Relaxed surfaces of MgSiN2 (P41212)

Miller indices refer to the conventional cell with roughly a = 5.2 Å, c = 6.5 Å. A slab's termination, or an adsorbate's site, needn't be the most stable one. Unless it was free, the lattice is the bulk crystal's, which may come from another functional.

A (100) slab (8 Mg, 16 N and 8 Si atoms), relaxed in r2SCAN:
32
Lattice="5.172 0 0 0 6.486 0 0 0 23.0898" pbc="T T F"
N 4.104 3.049 7.243
Mg 0.894 3.174 7.373
N 4.41 0.176 7.819
Si 0.879 0.057 7.887
N 1.828 1.421 7.916
Mg 3.581 4.805 7.957
Si 3.585 1.705 8.07
N 1.506 5.008 8.176
N 3.682 1.85 9.849
Si 1.664 4.82 9.963
Mg 1.685 1.684 10.123
N 3.371 4.659 10.183
Mg 4.221 0.005 10.455
N 0.784 3.455 10.494
Si 4.234 3.246 10.654
N 1.11 6.289 10.678
Si 0.938 0.003 12.436
N 4.062 3.046 12.412
N 4.388 0.212 12.596
Mg 0.951 3.248 12.635
N 1.801 1.416 12.907
Mg 3.487 4.927 12.967
Si 3.508 1.577 13.127
N 1.49 5.093 13.241
N 3.666 1.765 14.914
Si 1.587 4.948 15.02
Mg 1.591 1.562 15.133
Si 4.293 3.3 15.203
N 3.344 4.664 15.174
N 0.762 3.419 15.271
Mg 4.278 6.417 15.717
N 1.068 6.292 15.847
